Relaxed structures from a DFT study of an O vacancy near the interface of amorphous SiO2 on amorphous InGaZnO4

They can include metastable forms and reference structures, such as a clean host or a free molecule. Learned potentials proposed many of the starting structures, and made any amorphous part.

A reaction's end (Ga20HIn20O149Si35Zn20, net moment 1 μB), relaxed in HSE06:
245
Lattice="11 0 0 0 11 0 0 0 26.3236" pbc="T T T"
O 6.862 4.514 0.03
Si 9.269 10.019 0.076
O 7.578 9.914 0.156
O 9.706 0.504 0.326
O 6.676 1.855 0.397
O 4.611 3.73 0.505
O 1.512 7.469 0.518
Zn 8.81 2.105 0.583
Zn 0.381 5.784 0.604
Ga 6.246 0.114 0.707
O 2.164 2.473 0.733
O 2.13 10.426 0.816
In 5.34 5.765 0.875
O 9.47 6.061 0.949
O 6.555 7.449 1.109
O 9.944 9.03 1.194
In 8.529 7.589 1.845
Ga 0.908 8.685 1.924
Zn 2.969 3.851 1.983
In 1.902 0.976 2.206
O 9.038 3.183 2.166
O 1.019 4.706 2.189
O 6.027 10.747 2.47
O 4.298 5.37 2.658
O 2.713 8.435 2.843
Zn 4.609 9.349 2.75
Ga 10.67 3.571 2.862
O 10.975 7.448 3.088
O 0.738 10.22 3.122
O 5.973 2.811 3.188
O 0.418 1.966 3.297
O 3.101 2.509 3.447
O 3.498 10.91 3.356
Zn 7.838 2.474 3.463
O 8.137 8.53 3.641
Ga 5.538 4.488 3.787
Zn 3.652 6.958 3.752
O 7.001 5.591 3.919
Zn 0.791 5.871 3.909
Zn 7.397 10.286 3.855
In 5.018 1.178 4.02
O 8.538 0.827 4.243
Ga 2.227 9.818 4.161
O 5.122 8.18 4.29
O 10.343 4.489 4.497
In 10.623 0.599 4.655
In 9.937 8.143 4.749
O 2.407 6.109 4.942
Zn 6.828 7.379 4.859
Ga 2.542 2.182 5.183
O 6.148 10.867 5.266
O 1.718 0.54 5.402
In 8.403 4.932 5.37
O 4.749 4.558 5.452
O 7.289 3.158 5.589
O 2.624 8.998 5.719
O 10.524 9.816 5.702
O 8.581 6.943 5.813
O 4.237 1.856 5.904
Zn 5.046 9.3 5.992
O 0.179 7.007 6.097
O 10.1 1.846 6.311
O 1.856 3.543 6.268
Zn 10.858 3.641 6.34
Ga 3.144 4.963 6.296
In 7.926 1.253 6.361
Ga 1.88 7.515 6.526
Ga 5.646 3.527 6.743
O 6.236 7.958 6.979
O 9.441 4.787 7.281
In 1.998 10.477 7.261
O 2.988 6.371 7.454
Ga 10.011 6.622 7.504
O 8.183 10.522 7.458
Ga 4.491 0.973 7.65
O 6.119 1.84 7.601
Zn 10.046 9.812 7.582
O 4.242 10.151 7.58
O 6.585 4.917 7.673
O 3.985 3.88 7.895
Ga 7.529 8.864 7.902
O 2.729 1.258 8.178
O 1.578 8.617 8.184
Zn 10.348 1.648 8.35
O 9.214 8.12 8.253
O 8.475 2.244 8.446
Zn 5.713 6.636 8.4
Ga 2.377 3.016 8.453
O 0.303 10.97 8.454
Ga 7.967 4.048 8.599
O 0.546 3.254 8.747
O 0.37 6.162 8.777
Ga 6.792 1.514 9.398
In 2.295 6.979 9.406
O 4.356 7.654 9.501
O 6.857 9.158 9.608
O 5.018 0.733 9.683
Ga 10.79 4.689 9.668
In 4.756 9.635 9.733
Zn 4.81 4.088 9.819
O 6.613 3.334 9.922
O 8.956 4.904 9.927
Zn 0.916 9.666 10.004
O 3.101 3.029 10.248
O 6.338 6.189 10.426
O 3.519 5.568 10.566
O 7.661 0.764 10.827
O 2.861 10.145 10.766
In 8.353 9.753 10.895
O 10.316 10.384 10.895
In 3.164 1.142 11.023
O 1.399 8.017 11.099
Ga 7.968 5.875 11.219
O 0.545 4.999 11.329
Ga 4.809 6.755 11.305
O 9.79 2.522 11.462
Zn 2.375 4.304 11.524
O 9.026 7.293 11.698
In 7.76 2.686 11.801
Ga 10.609 0.92 11.906
O 1.307 1.605 12.023
O 4.785 8.518 12.042
O 5.747 2.54 12.352
In 0.155 6.95 12.377
Zn 10.571 3.882 12.626
O 7.643 4.66 12.568
In 2.727 8.944 12.736
O 7.609 9.528 12.81
O 3.642 1.176 13.086
O 4.616 5.739 13.056
O 2.239 6.887 13.382
O 9.967 0.072 13.485
Si 5.158 1.579 13.544
O 2.503 4.199 13.455
Zn 8.552 7.952 13.541
Ga 5.801 9.226 13.506
O 5.967 0.17 13.661
O 10.293 5.541 13.68
Zn 7.945 0.235 13.789
O 10.435 8.421 13.775
O 1.406 10.145 13.787
In 6.017 4.263 13.897
Si 3.172 5.65 13.881
In 1.939 2.104 14.015
O 8.258 2.137 14.011
O 10.888 2.737 14.153
Si 10.882 9.911 14.225
O 6.72 7.82 14.418
O 4.147 9.232 14.494
O 5.174 2.58 14.782
Si 9.493 2.602 14.976
Si 9.802 5.495 15.218
O 8.71 6.689 15.447
O 9.106 4.077 15.53
O 6.4 5.366 15.515
O 3.491 5.664 15.463
Si 7.064 6.783 15.633
O 10.446 10.112 15.8
O 2.067 1.99 15.992
Si 4.128 9.703 16.057
O 9.748 1.634 16.234
O 0.073 5.696 16.174
O 5.449 10.608 16.277
O 2.801 10.51 16.447
O 7.958 10.819 16.508
Si 9.554 0.11 16.713
O 4.462 3.753 17.049
Si 3.673 5.136 16.985
Si 2.501 0.962 17.119
O 6.713 7.443 17.062
O 4.277 8.473 17.074
Si 6.556 0.21 17.265
O 6.352 1.806 17.437
O 2.18 4.955 17.595
Si 0.675 5.53 17.646
O 3.828 1.398 17.944
Si 4.974 2.526 17.93
O 4.521 6.133 17.939
Si 5.311 7.527 17.869
O 1.369 0.795 18.254
O 0.693 7.019 18.286
O 9.905 10.993 18.276
O 10.743 4.573 18.562
O 6.487 10.549 18.738
Si 0.057 0.727 19.155
O 5.743 8.105 19.326
O 5.234 3.052 19.441
O 10.554 2.182 19.62
O 2.67 8.22 19.605
Si 1.299 7.37 19.725
Si 5.9 9.621 19.91
Si 10.66 3.749 19.964
O 4.401 10.011 20.405
O 2.886 3.637 20.547
O 1.664 6.018 20.511
O 0.313 10.899 20.502
O 0.255 8.264 20.576
Si 4.499 3.723 20.692
O 9.286 4.18 20.762
O 4.893 5.294 20.811
Si 3.379 8.873 20.91
Si 1.6 4.494 21.06
O 6.798 9.763 21.234
Si 0.641 9.613 21.392
O 4.083 7.696 21.776
O 2.213 9.565 21.787
O 4.946 2.957 22.039
Si 4.888 6.329 22.044
H 2.083 1.48 22.32
Si 8.856 3.933 22.297
O 6.428 6.704 22.343
O 7.546 3.013 22.442
O 1.74 4.678 22.675
O 8.794 7.961 22.825
O 10.816 9.663 22.757
Si 6.783 10.328 22.767
O 6.122 0.802 22.878
Si 6.133 2.403 22.969
O 10.169 3.335 23.025
O 8.548 5.342 23.101
O 8.357 10.545 23.121
Si 7.765 6.788 23.206
O 4.221 5.53 23.308
Si 9.4 9.358 23.419
O 6.096 9.292 23.773
Si 2.768 5.033 23.863
O 5.833 2.887 24.489
Si 10.53 3.381 24.612
O 2.244 6.333 24.698
O 2.865 3.676 24.762
O 7.452 6.853 24.802
O 0.676 2.285 24.892
O 9.636 9.271 25.006
O 2.959 0.901 25.11
O 2.777 9.064 25.065
O 10.858 4.867 25.205
O 9.074 3.138 25.314
Si 2.206 2.336 25.439
In 8.657 5.235 25.611
In 6.11 8.425 25.596
Si 2.684 7.548 25.68
Si 3.13 10.452 25.873
Si 5.937 3.185 26.074
O 4.239 7.228 26.127
O 4.743 10.268 26.299

A reaction's end (Ga20HIn20O149Si35Zn20, net moment 1 μB), relaxed in HSE06:
245
Lattice="11 0 0 0 11 0 0 0 26.3236" pbc="T T T"
O 6.874 4.545 0.011
O 7.602 9.969 0.142
Si 9.289 10.042 0.071
O 9.756 0.529 0.25
O 6.715 1.891 0.379
Zn 8.852 2.123 0.533
O 4.626 3.754 0.508
O 1.521 7.516 0.523
Zn 0.433 5.804 0.597
Ga 6.265 0.157 0.712
O 2.14 2.511 0.706
O 2.203 10.498 0.807
In 5.382 5.8 0.938
O 9.537 6.068 0.962
O 6.661 7.439 1.091
O 9.958 9.06 1.191
In 8.612 7.578 1.922
Zn 2.964 3.886 1.992
Ga 0.883 8.69 1.967
O 9.052 3.208 2.107
In 1.913 1.008 2.207
O 1.034 4.734 2.183
O 6.021 10.771 2.461
O 4.286 5.388 2.671
Ga 10.672 3.597 2.844
Zn 4.593 9.375 2.764
O 2.664 8.452 2.861
O 10.906 7.462 3.1
O 0.729 10.255 3.108
O 5.978 2.841 3.172
O 0.415 1.992 3.284
O 3.102 2.524 3.431
Zn 7.845 2.491 3.407
O 3.498 10.925 3.37
O 8.132 8.549 3.683
Ga 5.537 4.508 3.802
Zn 3.63 6.98 3.756
O 6.999 5.618 3.912
Zn 0.764 5.893 3.927
Zn 7.39 10.305 3.852
In 5.023 1.207 4.017
O 8.534 0.853 4.212
Ga 2.208 9.855 4.175
O 5.104 8.198 4.276
O 10.331 4.505 4.482
In 10.611 0.621 4.645
In 9.917 8.168 4.808
O 2.386 6.132 4.949
Zn 6.811 7.392 4.876
Ga 2.533 2.204 5.17
O 6.147 10.893 5.266
O 1.71 0.562 5.39
In 8.393 4.938 5.37
O 4.738 4.582 5.461
O 7.26 3.175 5.601
O 2.609 9.017 5.726
O 10.562 9.842 5.723
O 4.227 1.881 5.898
O 8.571 6.945 5.861
Zn 5.029 9.317 5.975
O 0.169 7.013 6.12
In 7.897 1.259 6.341
O 10.078 1.859 6.304
O 1.84 3.557 6.256
Zn 10.846 3.65 6.326
Ga 3.124 4.975 6.296
Ga 1.872 7.529 6.53
Ga 5.631 3.535 6.745
O 6.209 7.955 6.954
O 9.43 4.782 7.298
In 1.966 10.492 7.253
O 8.165 10.521 7.437
O 2.976 6.379 7.459
Ga 9.988 6.627 7.521
Ga 4.475 0.983 7.63
O 6.1 1.843 7.611
Zn 10.025 9.834 7.594
O 4.231 10.16 7.569
O 6.563 4.915 7.702
O 3.966 3.888 7.903
Ga 7.513 8.856 7.869
O 2.721 1.259 8.18
O 1.581 8.627 8.204
Zn 10.334 1.66 8.335
O 9.2 8.137 8.276
Zn 5.691 6.632 8.384
O 8.458 2.231 8.453
Ga 2.37 3.015 8.467
O 0.29 10.986 8.465
Ga 7.961 4.039 8.594
O 0.541 3.25 8.757
O 0.343 6.173 8.807
Ga 6.779 1.5 9.397
In 2.287 6.965 9.409
O 4.351 7.64 9.51
O 6.828 9.146 9.573
O 5.008 0.726 9.697
Ga 10.78 4.68 9.669
In 4.733 9.63 9.684
Zn 4.806 4.09 9.807
O 6.603 3.318 9.94
O 8.946 4.856 9.954
Zn 0.919 9.641 9.984
O 3.104 3.016 10.262
O 6.331 6.171 10.445
O 3.508 5.56 10.584
O 7.655 0.748 10.836
In 8.344 9.73 10.826
O 2.858 10.123 10.768
O 10.315 10.336 10.893
In 3.179 1.121 11.017
O 1.397 7.994 11.113
Ga 7.956 5.845 11.225
O 0.539 4.964 11.34
Ga 4.803 6.745 11.303
O 9.788 2.482 11.481
Zn 2.374 4.287 11.529
O 9.034 7.25 11.688
In 7.757 2.692 11.773
Ga 10.615 0.878 11.881
O 1.309 1.569 12.028
O 4.764 8.481 12.077
O 5.764 2.515 12.391
In 0.143 6.904 12.359
Zn 10.582 3.828 12.631
O 7.637 4.641 12.593
In 2.712 8.91 12.711
O 7.581 9.502 12.748
O 3.649 1.151 13.097
O 4.606 5.712 13.082
O 2.218 6.857 13.401
O 9.973 0.037 13.472
O 2.495 4.172 13.472
Zn 8.541 7.951 13.486
Ga 5.793 9.202 13.506
Si 5.162 1.549 13.57
O 5.967 0.138 13.691
Zn 7.945 0.225 13.654
O 10.268 5.488 13.676
O 10.422 8.375 13.761
O 1.409 10.097 13.804
In 6.002 4.236 13.897
Si 3.158 5.627 13.886
In 1.945 2.074 14.004
O 8.264 2.099 14.03
O 10.897 2.699 14.186
Si 10.876 9.863 14.198
O 6.763 7.816 14.428
O 4.148 9.199 14.529
O 5.17 2.55 14.813
Si 9.498 2.546 14.991
Si 9.79 5.44 15.208
O 6.381 5.358 15.519
O 3.461 5.655 15.482
O 8.721 6.63 15.5
O 9.125 4.018 15.58
Si 7.08 6.761 15.634
O 10.428 10.042 15.775
O 2.102 1.984 15.992
O 0.098 5.642 16.138
Si 4.121 9.682 16.076
O 9.748 1.57 16.26
O 5.422 10.614 16.305
O 2.795 10.488 16.497
O 7.944 10.763 16.546
Si 9.542 0.03 16.685
Si 3.688 5.137 16.989
Si 2.521 0.963 17.12
O 4.452 3.743 17.062
O 6.725 7.431 17.064
O 4.281 8.469 17.12
Si 6.549 0.19 17.274
O 6.368 1.792 17.449
O 2.196 4.987 17.649
Si 0.697 5.548 17.597
Si 4.99 2.516 17.922
Si 5.332 7.513 17.875
O 3.832 1.4 17.977
O 4.544 6.115 17.954
O 0.622 7.03 18.248
O 9.947 10.843 18.241
O 1.37 0.849 18.262
O 10.759 4.567 18.537
O 6.468 10.543 18.755
Si 0.04 0.655 19.094
O 5.768 8.074 19.343
O 5.277 3.067 19.432
O 10.369 2.102 19.469
O 2.642 8.095 19.639
Si 10.345 3.642 19.735
Si 1.198 7.393 19.693
Si 5.892 9.598 19.913
O 4.369 9.951 20.374
O 2.933 3.707 20.506
O 1.366 5.966 20.464
O 0.202 8.341 20.524
O 0.324 10.97 20.51
Si 4.573 3.735 20.69
O 9.179 4.147 20.69
H 0.564 3.677 20.848
O 4.927 5.306 20.849
Si 3.36 8.822 20.908
Si 1.787 4.609 21.137
O 6.771 9.774 21.241
Si 0.629 9.659 21.386
O 4.046 7.658 21.802
O 2.197 9.552 21.753
O 4.946 2.945 22.035
Si 4.947 6.354 22.081
Si 8.825 3.943 22.287
O 6.472 6.784 22.303
O 7.539 3.003 22.439
O 1.878 4.798 22.7
O 8.84 7.995 22.788
O 10.825 9.715 22.753
Si 6.788 10.328 22.778
O 6.112 0.797 22.894
O 10.195 3.4 22.945
Si 6.127 2.395 22.994
O 8.559 5.383 22.975
O 8.366 10.571 23.097
Si 7.809 6.828 23.18
O 4.34 5.55 23.369
Si 9.41 9.39 23.419
O 6.139 9.267 23.776
Si 2.889 5.088 23.951
O 5.831 2.909 24.49
Si 10.556 3.442 24.556
O 2.33 6.378 24.741
O 0.717 2.351 24.791
O 2.92 3.697 24.759
O 7.513 6.855 24.769
O 9.638 9.277 24.997
O 2.975 0.943 25.061
O 10.886 4.924 25.142
O 2.812 9.106 25.065
O 9.101 3.18 25.246
Si 2.22 2.362 25.425
In 6.168 8.451 25.634
In 8.679 5.268 25.659
Si 2.729 7.614 25.733
Si 3.176 10.508 25.856
Si 5.95 3.216 26.084
O 4.277 7.293 26.195
O 4.793 10.334 26.234
